Relaxed point defects in HfSi5N8 (C2/m)

Each is one defect in a periodic cell, named by the atoms that it adds and removes. Nearby atoms may have rearranged, and its site needn't be the most stable one. Unless it was free, the lattice is the bulk crystal's, which may come from another functional.

One interstitial N atom (Hf8N65Si40, charge +3), loosely relaxed in r2SCAN:
113
Lattice="0.0837 5.9108 -7.6993 -0.0837 5.9108 7.6993 13.6654 1.4777 0.003" pbc="T T T"
N 11.589 7.39 -5.861
N 5.801 5.91 -5.791
Hf 0.172 5.908 -5.683
Si 7.525 5.907 -5.584
N 7.99 7.388 -4.767
Si 4.818 5.911 -4.375
N 12.074 7.387 -4.411
Si 4.808 8.875 -4.378
Si 2.186 4.387 -4.272
N 3.865 4.439 -4.335
Si 2.186 7.435 -4.27
N 3.866 7.383 -4.33
N 1.427 5.911 -3.727
N 1.521 2.944 -3.605
N 1.521 8.878 -3.605
Si 11.567 5.849 -3.455
Si 11.567 8.927 -3.456
N 9.887 5.904 -3.37
N 9.887 8.872 -3.371
Si 8.94 4.419 -3.323
Si 8.937 7.388 -3.326
N 5.748 2.958 -2.937
N 5.769 5.912 -2.936
N 5.76 8.867 -2.936
Si 6.224 4.432 -2.115
Si 6.23 7.389 -2.114
Si 6.221 10.346 -2.12
Hf 0.328 2.97 -1.892
N 7.95 4.432 -1.911
N 12.35 5.977 -1.926
N 7.957 7.39 -1.911
Hf 0.328 8.846 -1.893
N 12.347 8.8 -1.926
N 7.947 10.345 -1.913
Hf 0.413 5.914 -1.843
N 12.329 2.972 -1.749
N 12.331 11.804 -1.75
N 1.304 4.422 -0.89
N 1.306 7.4 -0.888
N 1.182 1.49 -0.808
N 1.184 10.33 -0.812
N 5.517 1.48 -0.527
N 5.516 4.438 -0.527
Si 11.3 5.915 -0.481
N 5.517 7.383 -0.529
N 10.366 7.388 -0.45
Si 11.3 8.862 -0.48
N 5.518 10.342 -0.527
Si 11.214 2.931 -0.419
N 10.354 4.437 -0.445
N 10.353 10.341 -0.446
Si 11.216 11.846 -0.42
Si 8.552 1.478 -0.317
Si 8.6 4.44 -0.301
Si 8.616 7.388 -0.301
Si 8.599 10.338 -0.304
Si 5.074 2.962 0.3
Si 5.061 5.912 0.304
Si 5.076 8.86 0.298
Si 5.07 11.821 0.295
Si 2.417 1.498 0.363
N 3.333 2.966 0.424
Si 2.382 4.435 0.435
Si 2.383 7.386 0.436
N 3.335 8.855 0.424
Si 2.417 10.322 0.361
N 3.32 11.821 0.394
N 8.155 2.96 0.527
N 3.317 5.91 0.465
N 8.165 5.915 0.527
N 8.164 8.862 0.526
N 8.155 11.817 0.526
N 12.447 5.833 0.794
N 12.446 8.944 0.796
N 12.138 12.092 1.148
N 12.137 2.685 1.151
N 1.398 1.546 1.814
N 1.291 4.437 1.836
N 1.291 7.384 1.837
Hf 13.296 7.389 1.841
N 1.398 10.274 1.812
N 5.721 2.954 1.911
Hf 13.345 4.427 1.909
N 5.722 5.913 1.909
N 5.724 8.867 1.909
Hf 13.347 10.351 1.909
Si 7.442 2.959 2.117
Si 7.444 5.915 2.113
Si 7.447 8.862 2.113
N 7.911 4.438 2.932
N 7.917 7.389 2.934
N 7.911 10.339 2.932
N 3.761 4.428 3.331
Si 4.709 5.91 3.309
N 3.762 7.392 3.331
Si 4.723 8.858 3.315
Si 2.058 4.451 3.416
Si 2.058 7.37 3.417
N 12.151 4.472 3.596
N 12.151 10.304 3.596
N 12.181 7.388 3.65
N 1.473 5.911 4.14
Si 11.522 5.927 4.337
Si 11.522 8.849 4.337
Si 8.856 4.446 4.376
N 9.82 5.913 4.362
Si 8.863 7.388 4.382
N 9.82 8.862 4.363
N 5.655 5.908 4.76
Si 6.121 7.387 5.572
Hf 0.242 5.913 5.824
N 7.839 7.386 5.774
N 10.203 7.388 7.188

One interstitial N atom (Hf8N65Si40, charge -1), loosely relaxed in r2SCAN:
113
Lattice="0.0837 5.9108 -7.6993 -0.0837 5.9108 7.6993 13.6654 1.4777 0.003" pbc="T T T"
N 1.428 7.398 -5.87
N 5.822 5.879 -5.798
Hf 13.433 7.384 -5.808
Si 7.534 5.895 -5.581
N 7.985 7.37 -4.75
N 3.86 4.416 -4.361
Si 4.813 5.881 -4.394
N 3.913 7.355 -4.394
Si 4.814 8.854 -4.397
Si 2.138 4.415 -4.308
Si 2.201 7.351 -4.321
N 12.183 7.38 -4.114
N 0.356 8.848 -3.762
N 1.539 2.944 -3.608
N 1.558 5.895 -3.632
N 1.871 8.856 -3.497
Si 11.543 8.877 -3.456
Si 11.603 5.903 -3.413
Si 8.96 4.419 -3.305
N 9.882 5.896 -3.332
Si 8.93 7.362 -3.286
N 9.829 8.822 -3.27
N 5.751 2.946 -2.932
N 5.757 5.89 -2.934
N 5.752 8.853 -2.933
Si 6.228 4.419 -2.105
Si 6.207 7.371 -2.106
Si 6.214 10.334 -2.107
Hf 0.351 2.946 -1.877
N 7.946 4.419 -1.897
Hf 0.317 5.911 -1.941
N 7.916 7.351 -1.885
N 12.291 8.872 -1.866
N 7.924 10.331 -1.889
N 12.33 2.944 -1.837
N 12.327 5.899 -1.837
Hf 0.286 8.855 -1.753
N 1.277 1.456 -0.907
N 1.275 4.434 -0.905
N 1.297 7.303 -0.899
N 1.297 10.405 -0.897
N 5.501 1.464 -0.52
N 5.514 4.422 -0.522
N 5.494 7.376 -0.524
N 5.496 10.332 -0.526
N 10.344 1.466 -0.437
Si 11.315 2.938 -0.42
N 10.358 4.421 -0.434
Si 11.313 5.905 -0.418
N 10.34 7.377 -0.437
Si 11.298 8.855 -0.438
N 10.337 10.331 -0.42
Si 11.3 11.808 -0.436
Si 8.623 1.469 -0.292
Si 8.635 4.42 -0.292
Si 8.618 7.373 -0.293
Si 8.615 10.331 -0.294
Si 5.042 2.944 0.303
Si 5.045 5.897 0.309
Si 5.033 8.855 0.303
Si 5.04 11.809 0.308
Si 2.35 1.471 0.408
N 3.32 2.945 0.421
Si 2.349 4.417 0.41
Si 2.361 7.364 0.404
N 3.311 8.854 0.428
Si 2.36 10.343 0.406
N 8.172 2.945 0.541
N 3.325 5.89 0.454
N 8.17 5.895 0.541
N 8.152 8.851 0.536
N 3.321 11.817 0.454
N 8.162 11.812 0.535
N 12.423 8.861 0.843
N 12.424 11.801 0.845
N 12.407 2.894 0.863
N 12.405 5.948 0.865
N 1.342 4.4 1.831
N 1.339 7.387 1.813
N 1.336 10.32 1.814
N 5.74 2.944 1.898
Hf 13.237 4.42 1.929
N 5.744 5.916 1.904
Hf 13.348 7.372 1.89
N 5.719 8.856 1.908
Hf 13.317 10.329 1.885
Si 7.456 2.943 2.122
Si 7.459 5.901 2.124
Si 7.438 8.854 2.12
N 7.911 4.421 2.95
N 7.909 10.329 2.946
N 7.903 7.384 2.951
N 3.83 4.442 3.305
Si 4.733 5.915 3.306
N 3.779 7.381 3.34
Si 4.708 8.855 3.316
Si 2.119 4.45 3.379
N 11.669 4.42 3.363
Si 2.056 7.383 3.391
N 12.1 7.372 3.585
N 12.091 10.332 3.579
N 1.477 5.904 4.07
Si 11.46 5.874 4.243
Si 11.521 8.849 4.287
Si 8.866 4.421 4.405
N 9.747 5.93 4.429
Si 8.849 7.391 4.414
N 9.801 8.856 4.37
N 5.674 5.906 4.767
Si 6.129 7.381 5.598
Hf 0.236 5.884 5.759
N 12.207 5.881 5.833
N 7.837 7.402 5.816

One interstitial N atom (Hf8N65Si40, charge -3), loosely relaxed in r2SCAN:
113
Lattice="0.0837 5.9108 -7.6993 -0.0837 5.9108 7.6993 13.6654 1.4777 0.003" pbc="T T T"
N 1.477 7.388 -5.907
N 5.794 5.923 -5.798
Si 7.509 5.914 -5.575
Hf 13.474 7.43 -5.632
N 7.995 7.386 -4.751
N 3.917 4.391 -4.429
Si 4.744 5.93 -4.394
N 3.803 7.39 -4.35
Si 4.746 8.849 -4.392
Si 2.202 4.371 -4.34
Si 1.941 7.389 -4.215
N 11.985 7.231 -4.149
N 0.042 7.386 -3.854
N 1.764 9.023 -3.551
N 1.769 5.756 -3.547
Si 11.812 8.866 -3.486
Si 11.547 5.846 -3.361
N 9.948 8.867 -3.356
Si 8.923 4.419 -3.291
N 9.831 5.867 -3.281
Si 9.005 7.408 -3.313
N 5.762 2.948 -2.951
N 5.752 5.906 -2.952
N 5.755 8.871 -2.954
Si 6.21 4.432 -2.117
Hf 0.275 5.956 -2.07
Si 6.232 7.39 -2.137
Hf 0.272 8.824 -2.072
Si 6.24 10.343 -2.131
Hf 0.346 2.968 -1.912
N 7.921 4.416 -1.882
N 7.95 7.399 -1.913
N 7.956 10.334 -1.909
N 12.304 5.895 -1.793
N 12.27 8.867 -1.793
N 12.318 2.955 -1.745
N 1.265 4.443 -0.957
N 1.253 7.39 -0.994
N 1.262 10.335 -0.958
N 1.288 1.479 -0.924
N 5.518 7.388 -0.552
N 5.503 1.48 -0.53
N 5.507 4.432 -0.533
N 5.525 10.347 -0.543
N 10.351 1.484 -0.364
N 10.352 4.426 -0.373
N 10.345 7.379 -0.389
Si 11.3 8.868 -0.391
N 10.343 10.357 -0.384
Si 8.633 1.481 -0.273
Si 11.345 2.956 -0.306
Si 8.633 4.429 -0.284
Si 11.336 5.905 -0.349
Si 8.631 7.387 -0.307
Si 8.629 10.35 -0.299
Si 11.336 11.828 -0.346
Si 5.034 2.959 0.302
Si 2.328 4.44 0.347
Si 5.031 5.917 0.277
Si 2.319 7.39 0.306
Si 5.032 8.864 0.267
Si 2.328 10.339 0.344
Si 5.036 11.818 0.293
Si 2.365 1.478 0.39
N 3.32 2.966 0.388
N 3.312 5.919 0.369
N 3.313 8.862 0.363
N 3.321 11.81 0.38
N 8.145 2.957 0.545
N 8.156 5.913 0.525
N 8.161 8.866 0.523
N 8.138 11.821 0.536
N 12.375 8.867 0.926
N 12.409 2.957 0.996
N 12.398 5.902 0.957
N 12.399 11.831 0.957
N 1.346 7.39 1.746
N 1.362 4.451 1.793
N 1.362 10.329 1.792
N 5.716 2.947 1.907
N 5.744 5.93 1.876
Hf 13.318 7.375 1.911
N 5.737 8.847 1.868
Hf 13.319 10.358 1.911
Si 7.434 2.956 2.13
Hf 13.393 4.394 2.069
Si 7.455 5.913 2.111
Si 7.445 8.864 2.098
N 7.915 4.439 2.945
N 7.904 7.397 2.943
N 7.889 10.335 2.944
N 3.835 4.478 3.276
Si 4.742 5.926 3.285
Si 2.057 7.389 3.324
N 3.793 7.388 3.305
Si 4.737 8.852 3.279
Si 2.12 4.498 3.361
N 11.907 4.591 3.554
N 12.122 7.426 3.662
N 12.123 10.307 3.662
N 1.463 5.949 4.039
N 1.463 8.831 4.038
Si 11.464 5.977 4.34
Si 8.923 4.415 4.387
N 9.749 5.955 4.42
Si 8.844 7.405 4.413
N 9.789 8.868 4.389
Si 11.526 8.867 4.376
N 5.693 5.921 4.749
Si 6.136 7.393 5.595
Hf 0.262 5.9 5.787
N 7.844 7.408 5.825
N 12.219 5.929 5.908

One interstitial N atom (Hf8N65Si40, charge -2, atomic moments summing to 0.7 μB), loosely relaxed in r2SCAN:
113
Lattice="0.0837 5.9108 -7.6993 -0.0837 5.9108 7.6993 13.6654 1.4777 0.003" pbc="T T T"
N 1.472 7.388 -5.925
N 5.792 5.924 -5.792
Hf 13.458 7.429 -5.705
Si 7.51 5.915 -5.574
N 7.998 7.388 -4.752
N 3.897 4.401 -4.407
Si 4.746 5.93 -4.39
Si 4.748 8.849 -4.388
Si 2.184 4.374 -4.338
N 3.792 7.39 -4.344
Si 1.96 7.389 -4.241
N 12.058 7.248 -4.135
N 0.042 7.389 -3.852
N 1.695 5.772 -3.564
N 1.694 9.006 -3.565
Si 11.791 8.867 -3.461
Si 11.565 5.85 -3.363
N 9.958 8.867 -3.36
Si 8.931 4.424 -3.3
N 9.851 5.878 -3.301
Si 9.002 7.408 -3.316
N 5.752 8.868 -2.952
N 5.759 2.951 -2.947
N 5.749 5.91 -2.95
Si 6.212 4.434 -2.119
Si 6.232 7.39 -2.133
Si 6.239 10.341 -2.13
Hf 0.291 5.946 -1.997
Hf 0.29 8.833 -1.998
Hf 0.342 2.965 -1.906
N 7.926 4.422 -1.892
N 7.953 7.399 -1.916
N 7.958 10.333 -1.913
N 12.321 2.955 -1.77
N 12.312 5.896 -1.795
N 12.279 8.868 -1.777
N 1.268 7.39 -0.958
N 1.289 1.479 -0.928
N 1.264 4.444 -0.937
N 1.262 10.335 -0.938
N 5.508 1.48 -0.529
N 5.512 4.434 -0.531
N 5.521 7.388 -0.545
N 5.529 10.345 -0.539
N 10.346 1.481 -0.386
N 10.346 4.429 -0.393
Si 11.323 5.906 -0.361
N 10.342 7.379 -0.392
Si 11.289 8.868 -0.384
N 10.34 10.357 -0.388
Si 11.323 11.828 -0.359
Si 8.623 1.481 -0.281
Si 11.325 2.956 -0.345
Si 8.624 4.43 -0.29
Si 8.623 7.387 -0.305
Si 8.621 10.349 -0.299
Si 5.042 2.959 0.301
Si 5.041 5.916 0.284
Si 2.339 7.39 0.341
Si 5.041 8.865 0.276
Si 5.044 11.818 0.294
Si 2.376 1.478 0.381
N 3.323 2.967 0.391
Si 2.342 4.44 0.361
N 3.318 5.917 0.389
N 3.319 8.865 0.384
Si 2.341 10.34 0.359
N 3.325 11.81 0.384
N 8.143 2.957 0.54
N 8.152 5.912 0.525
N 8.156 8.866 0.524
N 8.136 11.822 0.534
N 12.4 5.901 0.938
N 12.375 8.867 0.924
N 12.401 11.833 0.938
N 12.394 2.956 0.955
N 1.352 4.449 1.795
N 1.344 7.39 1.767
N 1.352 10.33 1.794
N 5.713 2.947 1.911
N 5.739 5.923 1.886
Hf 13.323 7.384 1.904
N 5.733 8.853 1.88
Hf 13.323 10.35 1.904
Hf 13.375 4.394 1.995
Si 7.434 2.956 2.128
Si 7.453 5.911 2.114
Si 7.444 8.865 2.103
N 7.917 4.436 2.944
N 7.906 7.395 2.942
N 7.893 10.338 2.942
N 3.815 4.467 3.296
Si 4.734 5.922 3.294
Si 2.057 7.389 3.345
N 3.787 7.388 3.317
Si 4.73 8.856 3.29
Si 2.102 4.495 3.362
N 11.975 4.575 3.565
N 12.128 7.42 3.649
N 12.129 10.313 3.649
N 1.455 5.943 4.049
N 1.456 8.836 4.049
Si 11.481 5.972 4.337
Si 8.92 4.415 4.384
N 9.769 5.945 4.401
Si 8.852 7.4 4.404
N 9.795 8.868 4.378
Si 11.525 8.867 4.352
N 5.688 5.918 4.752
Si 6.137 7.392 5.591
Hf 0.258 5.903 5.793
N 7.849 7.402 5.814
N 12.227 5.928 5.905

One interstitial Hf atom (Hf9N64Si40, charge +4), loosely relaxed in r2SCAN:
113
Lattice="0.0837 5.9108 -7.6993 -0.0837 5.9108 7.6993 13.6654 1.4777 0.003" pbc="T T T"
N 1.403 7.41 -5.926
N 5.816 5.926 -5.804
Hf 10.58 7.389 -5.788
Hf 13.628 7.388 -5.696
Si 7.514 5.881 -5.595
N 8.173 7.387 -4.851
N 3.846 4.445 -4.368
Si 4.797 5.912 -4.393
N 3.848 7.382 -4.365
Si 4.797 8.866 -4.392
Si 2.146 4.412 -4.325
Si 2.146 7.413 -4.324
N 12.103 7.387 -4.174
N 12.286 4.418 -4.002
N 1.404 5.912 -3.736
N 1.527 8.872 -3.65
N 9.936 5.927 -3.476
N 9.935 8.848 -3.477
Si 8.967 4.409 -3.345
Si 11.657 5.878 -3.326
Si 8.951 7.387 -3.262
Si 11.657 8.897 -3.326
N 5.764 2.964 -2.957
N 5.787 5.916 -2.965
N 5.788 8.859 -2.965
Si 6.235 4.436 -2.132
Si 6.211 7.388 -2.118
Si 6.236 10.343 -2.136
Hf 0.358 2.966 -1.919
N 7.974 4.439 -1.929
N 7.954 7.387 -1.904
Hf 0.359 8.853 -1.917
N 7.974 10.336 -1.93
Hf 0.428 5.911 -1.837
N 12.374 5.951 -1.79
N 12.373 8.825 -1.79
N 12.349 2.953 -1.746
N 1.22 1.477 -0.873
N 1.329 4.412 -0.912
N 1.329 7.408 -0.91
N 1.219 10.345 -0.873
N 5.563 1.477 -0.535
N 5.546 4.43 -0.533
N 10.363 4.467 -0.48
N 5.52 7.388 -0.535
N 5.545 10.349 -0.537
N 10.363 10.309 -0.478
Si 8.543 1.477 -0.379
Si 11.305 3.012 -0.408
Si 11.32 5.934 -0.391
N 10.357 7.388 -0.448
Si 11.321 8.842 -0.39
Si 11.306 11.764 -0.408
N 10.33 1.476 -0.33
Si 8.637 4.463 -0.324
Si 8.625 7.388 -0.286
Si 8.637 10.313 -0.325
Si 5.067 2.953 0.281
Si 5.063 5.909 0.293
Si 5.067 8.87 0.289
Si 5.059 11.823 0.276
Si 2.388 1.486 0.36
N 3.339 2.947 0.421
Si 2.394 4.428 0.413
N 3.333 5.908 0.444
Si 2.396 7.393 0.414
N 3.335 8.875 0.422
Si 2.388 10.335 0.359
N 3.322 11.823 0.4
N 8.169 5.909 0.521
N 8.165 8.867 0.52
N 8.269 2.945 0.561
N 8.266 11.831 0.559
N 12.4 5.886 0.919
N 12.401 8.891 0.92
N 12.047 2.862 1.165
N 12.048 11.915 1.165
N 1.322 4.418 1.801
N 1.322 7.401 1.802
N 1.319 10.325 1.772
N 5.739 2.933 1.899
Hf 13.32 4.436 1.938
N 5.732 5.908 1.897
Hf 13.367 7.389 1.921
N 5.725 8.877 1.898
Hf 13.322 10.34 1.939
Si 7.434 2.984 2.106
Si 7.441 5.919 2.1
Si 7.438 8.859 2.101
N 7.928 4.44 2.92
N 7.929 7.389 2.913
N 7.925 10.337 2.92
N 3.78 4.427 3.323
Si 4.715 5.909 3.297
N 3.779 7.39 3.329
Si 4.711 8.868 3.301
Si 2.072 4.437 3.377
Si 2.072 7.383 3.377
N 12.201 4.447 3.696
N 12.212 7.388 3.697
N 1.443 8.862 4.047
N 1.461 5.91 4.056
Si 8.894 7.389 4.336
Si 8.884 4.456 4.354
N 9.844 5.916 4.354
Si 11.555 5.923 4.354
N 9.844 8.861 4.353
Si 11.555 8.852 4.353
N 5.684 5.906 4.741
Si 6.125 7.389 5.544
N 7.864 7.39 5.738
Hf 0.266 5.911 5.769
N 12.266 5.912 5.954

One interstitial Hf atom (Hf9N64Si40, charge +3, atomic moments summing to 0.7 μB), loosely relaxed in r2SCAN:
113
Lattice="0.0837 5.9108 -7.6993 -0.0837 5.9108 7.6993 13.6654 1.4777 0.003" pbc="T T T"
N 1.44 7.403 -5.942
N 5.819 5.925 -5.802
Hf 10.636 7.389 -5.83
Hf 13.579 7.39 -5.665
Si 7.52 5.885 -5.591
N 8.157 7.387 -4.835
N 3.852 4.446 -4.361
Si 4.799 5.912 -4.391
N 3.854 7.381 -4.358
Si 4.796 8.865 -4.39
Si 2.145 4.419 -4.344
Si 2.146 7.406 -4.344
N 12.075 7.387 -4.136
N 12.284 4.419 -3.988
N 1.411 5.913 -3.733
N 1.519 8.868 -3.668
N 9.923 5.918 -3.435
N 9.924 8.857 -3.437
Si 8.966 4.41 -3.334
Si 11.647 5.878 -3.315
Si 8.955 7.387 -3.259
Si 11.647 8.898 -3.314
N 5.76 2.963 -2.955
N 5.788 5.916 -2.961
N 5.786 8.859 -2.96
Si 6.232 4.434 -2.13
Si 6.216 7.388 -2.115
Si 6.233 10.344 -2.134
Hf 0.354 2.974 -1.927
N 7.965 4.432 -1.924
N 7.953 7.387 -1.898
Hf 0.354 8.855 -1.926
N 7.966 10.343 -1.926
Hf 0.425 5.907 -1.846
N 12.371 5.948 -1.78
N 12.374 8.828 -1.78
N 12.35 2.949 -1.745
N 1.236 1.482 -0.894
N 1.341 4.412 -0.928
N 1.339 7.407 -0.93
N 1.236 10.34 -0.89
N 5.571 1.479 -0.532
N 5.548 4.432 -0.531
N 10.354 4.47 -0.488
N 5.525 7.387 -0.533
N 5.553 10.347 -0.534
N 10.354 10.305 -0.487
Si 8.541 1.477 -0.379
N 10.317 1.477 -0.368
Si 11.295 3.015 -0.418
Si 11.326 5.931 -0.375
N 10.36 7.388 -0.434
Si 11.327 8.845 -0.376
Si 11.294 11.76 -0.417
Si 8.633 4.461 -0.322
Si 8.631 7.388 -0.283
Si 8.632 10.315 -0.323
Si 5.069 2.954 0.283
Si 5.062 5.91 0.294
Si 5.068 8.869 0.289
Si 5.065 11.823 0.276
Si 2.393 1.482 0.354
N 3.346 2.949 0.41
Si 2.393 4.427 0.406
N 3.335 5.909 0.437
Si 2.393 7.394 0.404
N 3.342 8.872 0.411
Si 2.395 10.339 0.356
N 3.337 11.824 0.377
N 8.168 5.909 0.524
N 8.165 8.867 0.523
N 8.256 2.945 0.557
N 8.254 11.83 0.555
N 12.402 5.873 0.928
N 12.404 8.905 0.927
N 12.019 2.88 1.154
N 12.02 11.897 1.155
N 1.329 4.425 1.792
N 1.329 7.396 1.791
N 1.355 10.332 1.759
N 5.74 2.935 1.902
N 5.731 5.908 1.9
Hf 13.356 7.389 1.912
N 5.727 8.876 1.901
Hf 13.346 4.395 1.954
Hf 13.347 10.382 1.954
Si 7.438 2.98 2.111
Si 7.441 5.917 2.103
Si 7.439 8.86 2.104
N 7.929 4.439 2.925
N 7.928 7.389 2.915
N 7.926 10.337 2.925
N 3.779 4.425 3.326
Si 4.71 5.909 3.298
N 3.777 7.391 3.329
Si 4.708 8.869 3.301
Si 2.066 4.437 3.366
Si 2.066 7.383 3.365
N 12.199 4.445 3.711
N 12.207 7.388 3.696
N 1.435 8.866 4.029
N 1.464 5.91 4.054
Si 8.894 7.388 4.34
Si 8.884 4.455 4.364
N 9.842 5.917 4.356
Si 11.557 5.923 4.353
N 9.841 8.86 4.356
Si 11.557 8.853 4.353
N 5.677 5.906 4.743
Si 6.124 7.389 5.545
N 7.858 7.389 5.736
Hf 0.271 5.906 5.769
N 12.264 5.915 5.955

One interstitial Si atom (Hf8N64Si41, charge +4), loosely relaxed in r2SCAN:
113
Lattice="0.0837 5.9108 -7.6993 -0.0837 5.9108 7.6993 13.6654 1.4777 0.003" pbc="T T T"
Si 11.355 7.393 -6.171
N 5.784 5.917 -5.755
Hf 0.224 5.916 -5.727
Si 7.501 5.898 -5.533
N 8.013 7.391 -4.751
N 11.878 7.393 -4.435
Si 2.163 4.385 -4.296
N 3.842 4.443 -4.302
Si 4.796 5.915 -4.341
Si 2.16 7.446 -4.296
N 3.839 7.386 -4.303
Si 4.788 8.88 -4.346
N 1.348 5.915 -3.778
N 1.468 8.889 -3.666
Si 11.531 5.869 -3.453
Si 11.531 8.917 -3.453
Si 8.917 4.42 -3.28
N 9.85 5.9 -3.324
Si 8.917 7.392 -3.273
N 9.85 8.885 -3.324
N 5.749 2.956 -2.906
N 5.753 5.916 -2.907
N 5.745 8.87 -2.908
Si 6.21 4.437 -2.085
Si 6.21 7.394 -2.081
Si 6.206 10.351 -2.09
Hf 0.323 2.98 -1.924
N 7.93 4.428 -1.873
N 12.338 5.972 -1.931
N 7.933 7.393 -1.872
N 12.338 8.815 -1.931
Hf 0.324 8.853 -1.922
N 7.927 10.358 -1.875
N 12.315 2.955 -1.829
Hf 0.391 5.914 -1.848
N 1.189 1.489 -0.857
N 1.325 4.419 -0.942
N 1.324 7.411 -0.941
N 1.191 10.343 -0.856
N 5.56 1.484 -0.484
Si 11.303 3.062 -0.471
N 5.53 4.442 -0.49
N 10.339 4.47 -0.464
Si 11.299 5.943 -0.482
N 5.525 7.389 -0.492
Si 11.299 8.843 -0.482
N 5.527 10.348 -0.492
N 10.338 10.316 -0.464
Si 11.303 11.723 -0.47
N 10.35 7.393 -0.448
Si 8.585 4.456 -0.274
Si 8.603 7.393 -0.268
Si 8.583 10.33 -0.276
Si 8.494 1.482 -0.233
N 10.352 1.481 -0.107
Si 2.425 1.506 0.316
Si 5.08 2.966 0.325
Si 5.063 5.917 0.329
Si 5.077 8.866 0.324
Si 2.428 10.326 0.316
Si 5.074 11.825 0.32
N 3.341 2.966 0.397
Si 2.394 4.44 0.393
N 3.322 5.915 0.439
Si 2.392 7.39 0.394
N 3.337 8.862 0.401
N 3.323 11.829 0.369
N 8.159 2.977 0.582
N 8.166 5.921 0.568
N 8.162 8.865 0.567
N 8.156 11.808 0.581
N 12.454 5.861 0.779
N 12.454 8.924 0.78
N 12.221 2.845 1.017
N 12.221 11.941 1.018
N 1.402 1.546 1.772
N 1.311 4.437 1.786
N 1.309 7.392 1.786
Hf 13.317 7.392 1.824
N 1.404 10.287 1.773
N 5.706 2.953 1.947
Hf 13.347 4.453 1.901
N 5.711 5.917 1.939
N 5.709 8.875 1.94
Hf 13.348 10.333 1.902
Si 7.427 5.921 2.147
Si 7.429 8.865 2.148
Si 7.42 2.976 2.168
N 7.893 4.449 2.974
N 7.895 7.393 2.973
N 7.892 10.337 2.974
Si 4.701 5.917 3.34
Si 4.711 8.86 3.348
N 3.75 4.436 3.36
Si 2.048 4.457 3.372
Si 2.048 7.374 3.371
N 3.75 7.397 3.358
N 12.098 4.456 3.557
N 12.131 7.393 3.577
N 12.099 10.329 3.558
N 1.384 8.853 4.032
N 1.427 5.916 4.068
Si 11.498 5.929 4.268
Si 11.497 8.856 4.268
Si 8.833 4.455 4.419
N 9.801 5.923 4.402
Si 8.855 7.392 4.4
N 9.8 8.862 4.401
N 5.658 5.919 4.79
Si 6.136 7.391 5.605
Hf 0.249 5.915 5.777
N 7.88 7.391 5.833
N 12.231 5.92 5.871

One interstitial Si atom (Hf8N64Si41, charge +3, atomic moments summing to 0.6 μB), loosely relaxed in r2SCAN:
113
Lattice="0.0837 5.9108 -7.6993 -0.0837 5.9108 7.6993 13.6654 1.4777 0.003" pbc="T T T"
Si 11.178 7.393 -6.052
N 5.79 5.915 -5.776
Hf 0.117 5.917 -5.694
Si 7.51 5.908 -5.556
N 7.978 7.392 -4.741
Si 4.798 5.916 -4.364
Si 4.79 8.878 -4.366
Si 2.158 4.399 -4.3
N 3.845 4.443 -4.329
Si 2.157 7.433 -4.3
N 3.844 7.388 -4.33
N 12.036 7.392 -4.315
N 1.396 5.916 -3.746
N 1.498 8.882 -3.644
Si 11.572 5.887 -3.416
Si 11.572 8.898 -3.417
Si 8.935 4.428 -3.298
N 9.877 5.909 -3.334
Si 8.929 7.392 -3.293
N 9.877 8.875 -3.334
N 5.746 2.959 -2.923
N 5.75 5.916 -2.922
N 5.745 8.871 -2.922
Si 6.213 4.437 -2.101
Si 6.214 7.394 -2.099
Si 6.211 10.35 -2.105
Hf 0.335 2.979 -1.918
N 7.936 4.432 -1.893
Hf 0.392 5.915 -1.853
N 12.348 5.96 -1.881
N 7.938 7.393 -1.889
N 12.348 8.826 -1.881
Hf 0.336 8.852 -1.917
N 7.934 10.353 -1.894
N 12.333 2.965 -1.815
N 1.201 1.489 -0.858
N 1.316 4.425 -0.921
N 1.316 7.405 -0.921
N 1.202 10.342 -0.858
N 5.534 1.483 -0.507
Si 11.291 3.02 -0.465
N 5.519 4.441 -0.509
N 10.344 4.458 -0.466
Si 11.297 5.934 -0.456
N 5.516 7.391 -0.51
Si 11.296 8.852 -0.458
N 5.518 10.349 -0.511
N 10.343 10.327 -0.467
Si 11.291 11.765 -0.464
N 10.349 7.393 -0.444
Si 8.535 1.482 -0.279
N 10.347 1.481 -0.293
Si 8.596 4.449 -0.29
Si 8.606 7.392 -0.283
Si 8.594 10.337 -0.291
Si 2.403 1.499 0.346
Si 5.068 2.964 0.312
Si 5.057 5.916 0.317
Si 5.068 8.868 0.311
Si 2.404 10.332 0.347
Si 5.063 11.825 0.308
N 3.33 2.963 0.414
Si 2.383 4.438 0.409
Si 2.383 7.393 0.409
N 3.329 8.867 0.418
N 3.315 11.828 0.392
N 3.318 5.915 0.451
N 8.163 5.917 0.548
N 8.16 8.869 0.547
N 8.161 2.966 0.556
N 8.161 11.819 0.555
N 12.428 5.874 0.823
N 12.427 8.913 0.822
N 12.172 2.817 1.048
N 12.172 11.968 1.049
N 1.368 1.531 1.785
N 1.303 4.43 1.8
N 1.304 7.4 1.8
N 1.367 10.301 1.786
N 5.711 2.958 1.927
Hf 13.312 4.435 1.896
N 5.716 5.916 1.924
Hf 13.327 7.395 1.857
N 5.714 8.874 1.924
Hf 13.313 10.348 1.897
Si 7.428 2.966 2.145
Si 7.435 5.917 2.131
Si 7.436 8.869 2.132
N 7.905 4.443 2.955
N 7.905 7.393 2.952
N 7.903 10.343 2.955
N 3.754 4.437 3.346
Si 4.702 5.916 3.324
N 3.755 7.395 3.345
Si 4.709 8.864 3.33
Si 2.048 4.45 3.379
Si 2.049 7.382 3.379
N 12.121 4.449 3.589
N 12.144 7.392 3.606
N 12.121 10.336 3.59
N 1.434 5.916 4.073
N 1.414 8.861 4.054
Si 11.512 5.924 4.289
Si 11.512 8.861 4.289
Si 8.851 4.446 4.401
N 9.81 5.92 4.385
Si 8.861 7.392 4.386
N 9.809 8.865 4.385
N 5.658 5.917 4.774
Si 6.129 7.392 5.589
Hf 0.249 5.915 5.785
N 7.864 7.392 5.803
N 12.25 5.909 5.885
